Relaxed surfaces of Sr2AlGe3 (Pnma)

Miller indices refer to the conventional cell with roughly a = 7.1 Å, b = 4.4 Å, c = 19.1 Å. A slab's termination, or an adsorbate's site, needn't be the most stable one. Unless it was free, the lattice is the bulk crystal's, which may come from another functional.

A (115) slab (16 Al, 48 Ge and 32 Sr atoms), relaxed in PBEsol with the first 46 atoms held:
96
Lattice="8.3696 0 0 3.1943 26.7174 0 0 0 25.5447" pbc="T T F"
Ge 3.977 16.288 10.753
Ge 7.067 2.67 10.932
Sr 3.631 13.084 10.932
Ge 8.556 23.456 10.883
Ge 9.319 19.176 10.965
Ge 3.174 9.925 11.059
Ge 4.038 5.643 11.229
Sr 9.217 15.906 11.291
Sr 6.189 18.645 11.358
Al 6.304 22.237 11.359
Sr 10.411 26.011 11.372
Sr 3.944 2.327 11.516
Sr 2.916 21.679 11.501
Al 7.023 25.452 11.514
Sr 0.916 5.066 11.582
Ge 6.094 15.329 11.645
Ge 6.959 11.047 11.815
Ge 0.814 1.796 11.908
Sr 6.501 7.888 11.941
Ge 3.066 18.303 11.941
Ge 4.771 24.233 11.991
Ge 6.155 4.684 12.12
Al 3.113 7.757 12.502
Al 4.707 10.594 13.043
Ge 1.665 13.667 13.425
Ge 4.754 0.048 13.604
Sr 1.319 10.462 13.604
Ge 7.006 16.554 13.637
Ge 6.243 20.835 13.554
Ge 9.231 7.303 13.73
Ge 1.725 3.022 13.9
Sr 6.904 13.285 13.963
Sr 3.876 16.024 14.029
Al 3.991 19.616 14.031
Sr 8.098 23.389 14.044
Sr 8.973 19.057 14.172
Al 4.71 22.831 14.185
Sr 4.826 26.423 14.187
Sr 6.972 2.445 14.253
Ge 3.782 12.708 14.316
Ge 4.646 8.426 14.486
Sr 4.188 5.267 14.612
Ge 9.123 15.681 14.612
Ge 10.065 25.892 14.579
Ge 10.828 21.612 14.662
Ge 3.842 2.062 14.791
Al 9.778 15.627 8.057
Ge 6.351 18.89 8.063
Ge 10.702 26.109 8.117
Ge 0.965 5.194 8.258
Ge 5.951 12.53 8.341
Ge 3.275 21.618 8.325
Sr 6.164 15.631 8.384
Sr 3.216 18.498 8.518
Ge 6.29 8.101 8.649
Sr 8.571 21.305 8.625
Sr 1.032 1.923 8.688
Ge 8.656 13.462 8.685
Sr 6.232 4.984 8.755
Sr 3.253 7.674 8.912
Sr 4.904 24.308 8.867
Al 8.558 25.089 8.874
Al 5.986 1.12 9.021
Ge 8.443 17.922 8.965
Ge 3.093 4.44 9.206
Ge 8.532 7.352 9.226
Ge 5.407 20.943 9.202
Ge 3.64 0.135 9.303
Sr 8.739 10.456 9.357
Al 5.522 10.341 9.772
Al 6.958 13.221 10.579
Al 0.862 5.13 14.966
Al 2.297 8.009 15.772
Sr 7.451 7.895 16.188
Ge 4.18 18.215 16.241
Ge 7.658 10.999 16.319
Ge 4.727 13.911 16.339
Ge 5.607 24.125 16.343
Al 10.204 17.231 16.524
Ge 7.747 0.429 16.58
Sr 4.567 10.677 16.633
Al 2.456 19.979 16.671
Sr 6.11 20.76 16.678
Sr 9.957 13.367 16.79
Ge 7.534 4.889 16.859
Ge 1.529 10.25 16.896
Sr 6.788 16.428 16.857
Sr 10.813 23.763 16.92
Sr 7.798 26.57 17.027
Sr 1.656 2.72 17.161
Ge 1.868 5.821 17.204
Ge 7.739 23.45 17.22
Ge 6.854 13.156 17.287
Ge 8.681 18.959 17.428
Al 6.411 2.724 17.488
Ge 4.663 26.178 17.482

A (311) slab (20 Al, 60 Ge and 40 Sr atoms), relaxed in PBEsol:
120
Lattice="14.9968 0 0 3.8722 19.1829 0 0 0 26.0787" pbc="T T F"
Sr 17.413 16.034 7.763
Ge 17.332 19.036 8.136
Ge 3.516 6.285 8.282
Ge 8.354 6.485 8.266
Ge 7.902 10.73 8.325
Sr 5.787 8.493 8.427
Sr 7.779 13.802 8.424
Al 4.725 18.347 8.47
Sr 11.314 2.048 8.74
Al 10.281 11.27 8.665
Ge 10.192 15.789 8.682
Ge 5.331 15.865 8.699
Ge 8.849 4.231 8.921
Ge 13.835 4.01 9.041
Sr 11.489 6.29 9.11
Sr 7.955 17.963 9.293
Ge 10.916 13.648 9.44
Ge 15.807 13.91 9.392
Al 8.96 8.68 9.55
Sr 13.598 11.566 9.615
Sr 13.309 15.895 9.625
Ge 11.41 9.369 9.705
Al 14.495 1.59 9.766
Sr 2.009 3.983 9.846
Ge 1.925 0.878 9.859
Ge 13.511 18.904 10.125
Ge 14.479 6.079 10.154
Sr 1.845 8.276 10.215
Al 16.01 18.203 10.186
Ge 4.047 10.496 10.262
Ge 4.458 6.276 10.466
Al 6.533 11.147 10.481
Sr 3.907 13.567 10.536
Sr 7.42 1.915 10.659
Ge 6.52 15.696 10.888
Ge 16.441 15.746 10.854
Ge 10.066 3.847 11.137
Ge 5.004 3.942 11.075
Sr 7.531 6.013 11.345
Sr 4.112 17.803 11.539
Ge 7.017 13.398 11.618
Ge 12.152 13.455 11.632
Ge 7.423 9.088 11.724
Ge 12.989 0.797 11.831
Al 4.919 8.542 11.756
Sr 9.714 11.234 11.84
Sr 9.623 15.531 11.864
Al 10.506 1.362 11.954
Ge 9.691 18.644 12.025
Sr 13.132 3.848 12.129
Ge 15.258 10.302 12.091
Sr 12.989 8.12 12.235
Al 12.197 18.081 12.176
Ge 10.639 5.964 12.277
Ge 15.634 6.048 12.389
Al 2.757 10.831 12.473
Sr 3.519 1.544 12.59
Sr 15.198 13.382 12.585
Ge 12.704 15.579 12.803
Ge 17.666 15.446 13.024
Ge 1.203 3.737 13.055
Ge 6.165 3.604 13.276
Sr 3.671 5.801 13.494
Sr 15.35 17.639 13.488
Al 16.112 8.352 13.606
Ge 3.235 13.135 13.69
Sr 5.88 11.063 13.844
Ge 8.23 13.219 13.801
Al 6.672 1.102 13.902
Sr 5.737 15.335 13.95
Ge 3.611 8.881 13.988
Ge 9.178 0.539 14.053
Al 8.363 17.821 14.124
Sr 9.246 3.652 14.214
Sr 9.155 7.948 14.238
Ge 5.88 18.386 14.248
Al 13.95 10.64 14.323
Ge 6.717 5.728 14.447
Ge 11.446 10.095 14.354
Sr 14.757 1.38 14.54
Ge 11.852 5.784 14.46
Sr 11.338 13.17 14.734
Ge 8.803 15.335 14.941
Ge 13.865 15.241 15.004
Ge 2.428 3.437 15.225
Ge 12.349 3.487 15.191
Sr 11.449 17.268 15.419
Sr 14.962 5.616 15.543
Al 12.336 8.036 15.598
Ge 14.411 12.906 15.613
Ge 14.822 8.686 15.816
Al 2.859 0.979 15.893
Sr 17.024 10.907 15.863
Ge 4.39 13.104 15.924
Ge 5.359 0.279 15.954
Sr 16.86 15.2 16.233
Ge 16.944 18.305 16.219
Al 4.375 17.593 16.312
Ge 7.459 9.814 16.373
Sr 5.56 3.288 16.453
Sr 5.271 7.617 16.463
Al 9.909 10.503 16.529
Ge 7.953 5.535 16.639
Ge 3.062 5.273 16.687
Sr 10.914 1.22 16.785
Sr 7.38 12.893 16.969
Ge 5.034 15.173 17.038
Ge 10.02 14.951 17.157
Sr 7.555 17.134 17.339
Ge 13.538 3.318 17.38
Ge 8.677 3.394 17.396
Al 8.588 7.913 17.413
Al 14.144 0.835 17.608
Sr 11.09 5.381 17.655
Sr 13.082 10.69 17.652
Ge 10.967 8.452 17.753
Ge 10.516 12.698 17.813
Ge 15.353 12.897 17.796
Ge 1.537 0.146 17.942
Sr 1.456 3.149 18.315
